Relaxed surfaces of AgAlS2 (I-42d)

Miller indices refer to the conventional cell with roughly a = 5.7 Å, c = 10.2 Å. A slab's termination, or an adsorbate's site, needn't be the most stable one. Unless it was free, the lattice is the bulk crystal's, which may come from another functional.

A (101) slab (6 Ag, 6 Al and 12 S atoms), relaxed in r2SCAN with the first 8 atoms held:
24
Lattice="5.7303 0 0 -2.8651 5.9127 0 0 0 28.5846" pbc="T T F"
S 1.433 0.311 12.213
Al 0 4.524 12.613
S -1.174 2.699 13.239
Al 0 0.874 13.866
S 1.433 5.087 14.266
Ag 2.865 3.136 15.119
S 1.174 1.311 15.745
Ag 0 5.398 16.372
S 1.488 3.071 7.245
S -1.205 5.367 8.047
Al 2.533 1.461 8.228
Al 0.033 3.652 8.807
S 4.412 1.845 9.315
Ag -2.725 5.731 10.04
S 1.163 4.08 10.737
Ag 2.883 2.263 11.316
S -1.444 3.461 17.235
Al -0.006 1.769 17.614
S 1.708 5.84 18.254
Al 2.932 4.054 18.983
S 1.538 2.241 19.219
Ag -0.27 5.891 19.775
Ag -0.159 3.161 20.59
S -2.009 4.554 20.989

A (110) slab (6 Ag, 6 Al and 12 S atoms), relaxed in r2SCAN:
24
Lattice="6.5703 0 0 -1.5728 6.3793 0 0 0 24.8959" pbc="T T F"
S -0.579 5.386 6.852
S 3.616 2.581 7.554
Ag 2.953 0.121 7.842
Al 5.579 3.563 7.905
Ag -1.387 6.151 9.102
S 0.37 2.415 9.244
Al 2.513 3.16 9.419
S 2.734 5.4 9.683
S 3.432 2.22 11.271
Ag -0.76 3.183 11.44
S -0.424 5.728 11.535
Al 1.755 6.351 11.488
S 2.861 5.728 13.361
Al -1.53 6.351 13.408
Ag 2.525 3.183 13.456
S 0.147 2.22 13.625
S -0.551 5.4 15.213
Al -0.772 3.16 15.477
S 3.656 2.415 15.652
Ag 1.899 6.151 15.794
Al 2.294 3.563 16.991
Ag 6.238 0.121 17.054
S 0.33 2.581 17.342
S 2.706 5.386 18.044

A (102) slab (12 Ag, 12 Al and 24 S atoms), relaxed in r2SCAN:
48
Lattice="5.7303 0 0 0 15.4386 0 0 0 24.3456" pbc="T T F"
S 4.358 2.115 6.857
S 4.674 5.725 7.149
S 3.908 13.387 7.194
S 4.325 9.343 7.6
Ag 5.271 15.392 7.737
Al 5.352 3.71 7.84
Ag 5.482 11.727 7.974
Al 5.438 7.552 8.114
Ag 3.139 1.62 9.004
Ag 3.061 5.421 9.115
Al 2.953 13.328 9.149
S 1.619 7.577 9.186
S 1.257 3.595 9.336
Al 2.918 9.482 9.345
S 1.743 11.371 9.364
S 1.481 15.086 9.394
S 4.276 13.368 11.037
Al 0.052 15.043 11.136
S 4.58 1.544 11.208
Ag 0.053 7.354 11.19
Ag 5.704 11.272 11.233
Al 0.083 3.422 11.268
S 4.382 5.185 11.332
S 4.087 9.243 11.265
S 1.517 3.478 13.014
Al 2.948 5.242 13.078
S 1.715 7.119 13.138
Ag 2.839 12.83 13.113
S 1.222 14.859 13.081
Ag 2.918 1.31 13.156
Al 2.917 9.06 13.21
S 1.411 10.734 13.309
S 4.123 5.069 15.01
S 4.346 9.017 14.951
S 4.608 12.731 14.982
Al 0.052 14.62 15.001
S 4.484 1.086 15.16
Ag 0.196 3.243 15.231
Al 0.087 10.774 15.196
Ag 0.274 7.044 15.342
Al 2.573 1.112 16.231
Ag 2.617 12.376 16.372
Al 2.487 4.954 16.506
Ag 2.406 8.711 16.609
S 1.46 14.76 16.745
S 1.809 2.939 17.196
S 1.043 10.716 17.151
S 1.493 6.549 17.489

A (211) slab (10 Ag, 10 Al and 20 S atoms), relaxed in r2SCAN with the first 15 atoms held:
40
Lattice="6.5703 0 0 -0.926 10.3915 0 0 0 27.5453" pbc="T T F"
Ag 4.858 5.084 11.553
S 2.478 5.88 12.089
Ag 4.072 1.357 12.175
S 1.691 2.296 12.373
Al 2.359 8.022 12.797
S 0.205 8.695 12.883
Al 1.573 4.294 13.419
S 5.989 4.825 13.842
Ag 0.786 0.567 14.04
S 4.977 1.363 14.576
Ag 5.644 7.232 14.662
S 3.264 8.17 14.861
Al 4.858 3.504 15.284
S 2.704 4.177 15.37
Al 3.146 10.169 15.906
S 3.926 0.978 7.071
Ag 5.98 0.24 7.965
Al 3.708 2.383 8.711
S 1.775 3.435 8.829
Ag 2.536 9.992 9.177
S 5.527 6.801 9.676
S 0.054 10.323 9.707
Ag 1.005 5.587 10.077
Al 0.74 2.118 10.325
S 5.143 2.827 10.357
Al 5.652 8.581 10.912
S 3.524 9.321 11.364
S 1.923 0.396 16.35
Ag 2.575 6.419 16.647
S 0.094 7.164 17.025
Al -0.41 9.277 17.128
S 5.897 3.678 17.267
Ag 1.792 2.83 17.45
S 4.226 9.979 17.868
Al 5.682 5.605 18.483
Ag 4.546 2.022 18.554
S 3.6 6.287 18.932
Al 2.211 4.685 19.612
S 2.546 2.557 19.82
S 0.314 5.511 20.31
